Relaxed structures: Tl2NbO3F

A uniaxial stress strained Tl2NbO3F along [100]. Positive strain is tensile. Indices refer to the conventional cell of the ordered crystal (I4mm). The atoms and the rest of the lattice relaxed, so that the only stress is the imposed one.

Tl2NbO3F (I4mm), -0.5% uniaxial strain along [100], relaxed in r2SCAN (VASP) (doubtful):
{"group": "Imm2", "cell": {"a": 3.93, "b": 3.953, "c": 15.233}, "sites": [["F", "2b", 0, 0.5, 0.2031], ["Nb", "2b", 0, 0.5, 0.3495], ["O", "2a", 0, 0, 0.3324], ["O", "2a", 0, 0, 0.8314], ["O", "2b", 0, 0.5, 0.4691], ["Tl", "2b", 0, 0.5, 0.0102], ["Tl", "2b", 0, 0.5, 0.6957]]}

Tl2NbO3F (I4mm), -0.5% uniaxial strain along [100], relaxed in PBEsol (Quantum ESPRESSO):
{"group": "Imm2", "cell": {"a": 3.924, "b": 3.947, "c": 14.927}, "sites": [["F", "2b", 0, 0.5, 0.2013], ["Nb", "2b", 0, 0.5, 0.3498], ["O", "2a", 0, 0, 0.3329], ["O", "2a", 0, 0, 0.8319], ["O", "2b", 0, 0.5, 0.472], ["Tl", "2b", 0, 0.5, 0.0085], ["Tl", "2b", 0, 0.5, 0.695]]}

Tl2NbO3F (I4mm), -1% uniaxial strain along [100], relaxed in r2SCAN (VASP) (doubtful):
{"group": "Imm2", "cell": {"a": 3.911, "b": 3.956, "c": 15.276}, "sites": [["F", "2b", 0, 0.5, 0.2032], ["Nb", "2b", 0, 0.5, 0.3496], ["O", "2a", 0, 0, 0.3326], ["O", "2a", 0, 0, 0.8307], ["O", "2b", 0, 0.5, 0.4689], ["Tl", "2b", 0, 0.5, 0.0108], ["Tl", "2b", 0, 0.5, 0.6956]]}

Tl2NbO3F (I4mm), -1% uniaxial strain along [100], relaxed in PBEsol (Quantum ESPRESSO):
{"group": "Imm2", "cell": {"a": 3.904, "b": 3.949, "c": 14.969}, "sites": [["F", "2b", 0, 0.5, 0.2014], ["Nb", "2b", 0, 0.5, 0.3499], ["O", "2a", 0, 0, 0.3332], ["O", "2a", 0, 0, 0.8311], ["O", "2b", 0, 0.5, 0.4717], ["Tl", "2b", 0, 0.5, 0.0093], ["Tl", "2b", 0, 0.5, 0.695]]}

Tl2NbO3F (I4mm), -1.5% uniaxial strain along [100], relaxed in r2SCAN (VASP) (doubtful):
{"group": "Imm2", "cell": {"a": 3.891, "b": 3.958, "c": 15.321}, "sites": [["F", "2a", 0, 0, 0.2034], ["Nb", "2a", 0, 0, 0.3497], ["O", "2a", 0, 0, 0.4686], ["O", "2b", 0, 0.5, 0.3329], ["O", "2b", 0, 0.5, 0.8298], ["Tl", "2a", 0, 0, 0.0115], ["Tl", "2a", 0, 0, 0.6956]]}

Tl2NbO3F (I4mm), -1.5% uniaxial strain along [100], relaxed in PBEsol (Quantum ESPRESSO):
{"group": "Imm2", "cell": {"a": 3.885, "b": 3.952, "c": 15.013}, "sites": [["F", "2a", 0, 0, 0.2015], ["Nb", "2a", 0, 0, 0.3499], ["O", "2a", 0, 0, 0.4715], ["O", "2b", 0, 0.5, 0.3334], ["O", "2b", 0, 0.5, 0.8301], ["Tl", "2a", 0, 0, 0.01], ["Tl", "2a", 0, 0, 0.6949]]}

Tl2NbO3F (I4mm), -1.5% uniaxial strain along [100], relaxed in LAK (VASP):
{"group": "Imm2", "cell": {"a": 3.917, "b": 3.985, "c": 15.72}, "sites": [["F", "2a", 0, 0, 0.2038], ["Nb", "2a", 0, 0, 0.3498], ["O", "2a", 0, 0, 0.4657], ["O", "2b", 0, 0.5, 0.3326], ["O", "2b", 0, 0.5, 0.8297], ["Tl", "2a", 0, 0, 0.0135], ["Tl", "2a", 0, 0, 0.6963]]}

Tl2NbO3F (I4mm), -1.5% uniaxial strain along [100], other dimensions held, relaxed in r2SCAN (VASP) (doubtful):
{"group": "Imm2", "cell": {"a": 3.891, "b": 3.95, "c": 15.189}, "sites": [["F", "2b", 0, 0.5, 0.2024], ["Nb", "2b", 0, 0.5, 0.3499], ["O", "2a", 0, 0, 0.3326], ["O", "2a", 0, 0, 0.8299], ["O", "2b", 0, 0.5, 0.4698], ["Tl", "2b", 0, 0.5, 0.0123], ["Tl", "2b", 0, 0.5, 0.6946]]}

Tl2NbO3F (I4mm), -1.5% uniaxial strain along [100], other dimensions held, relaxed in PBEsol (Quantum ESPRESSO):
{"group": "Imm2", "cell": {"a": 3.885, "b": 3.944, "c": 14.886}, "sites": [["F", "2a", 0, 0, 0.2006], ["Nb", "2a", 0, 0, 0.3502], ["O", "2a", 0, 0, 0.4728], ["O", "2b", 0, 0.5, 0.3333], ["O", "2b", 0, 0.5, 0.8303], ["Tl", "2a", 0, 0, 0.0104], ["Tl", "2a", 0, 0, 0.6938]]}
